Relaxed structures from a DFT study of rutile TiO2 with 1 Si for Ti in 8 formula units; (110) film at -2% biaxial strain

They can include metastable forms, forms that only their symmetry keeps from distorting, and reference structures, such as a clean host or a free molecule. Many lattices were held, and may come from another functional. Learned potentials proposed many of the starting structures, and made any amorphous part.

A crystal, started in the rutile structure (Ti7SiO16), relaxed in PBEsol while clamped as a (110) film:
{"group": "C2/m", "cell": {"a": 13.16, "b": 6.288, "c": 6.561, "beta": 119.8}, "sites": [["O", "4g", 0, 0.2078, 0], ["O", "4h", 0, 0.303, 0.5], ["O", "4i", 0.1122, 0.5, 0.2989], ["O", "4i", 0.1152, 0.5, 0.9319], ["O", "4i", 0.1234, 0, 0.4213], ["O", "4i", 0.1286, 0, 0.82], ["O", "8j", 0.249, 0.3041, 0.7489], ["Si", "2b", 0, 0.5, 0], ["Ti", "2c", 0, 0, 0.5], ["Ti", "4i", 0.1237, 0.5, 0.6589], ["Ti", "4i", 0.1237, 0, 0.1001], ["Ti", "4i", 0.2473, 0.5, 0.2836]]}

A crystal, started in the rutile structure (Ti7SiO16), relaxed in r2SCAN+rVV10 while clamped as a (110) film:
{"group": "C2/m", "cell": {"a": 13.172, "b": 6.279, "c": 6.529, "beta": 119.62}, "sites": [["O", "4g", 0, 0.2086, 0], ["O", "4h", 0, 0.3027, 0.5], ["O", "4i", 0.112, 0.5, 0.2994], ["O", "4i", 0.1146, 0.5, 0.9312], ["O", "4i", 0.124, 0, 0.4218], ["O", "4i", 0.1284, 0, 0.8206], ["O", "8j", 0.249, 0.304, 0.7488], ["Si", "2b", 0, 0.5, 0], ["Ti", "2c", 0, 0, 0.5], ["Ti", "4i", 0.1236, 0, 0.1024], ["Ti", "4i", 0.1237, 0.5, 0.6561], ["Ti", "4i", 0.2467, 0.5, 0.281]]}

A crystal, started in the rutile structure (Ti7SiO16), relaxed in LDA while clamped as a (110) film:
{"group": "C2/m", "cell": {"a": 13.059, "b": 6.24, "c": 6.468, "beta": 119.67}, "sites": [["O", "4g", 0, 0.2086, 0], ["O", "4h", 0, 0.3024, 0.5], ["O", "4i", 0.1121, 0.5, 0.3021], ["O", "4i", 0.1156, 0.5, 0.9316], ["O", "4i", 0.1231, 0, 0.42], ["O", "4i", 0.1294, 0, 0.8208], ["O", "8j", 0.2493, 0.3036, 0.7478], ["Si", "2b", 0, 0.5, 0], ["Ti", "2c", 0, 0, 0.5], ["Ti", "4i", 0.1236, 0, 0.1028], ["Ti", "4i", 0.124, 0.5, 0.6535], ["Ti", "4i", 0.2471, 0.5, 0.2814]]}
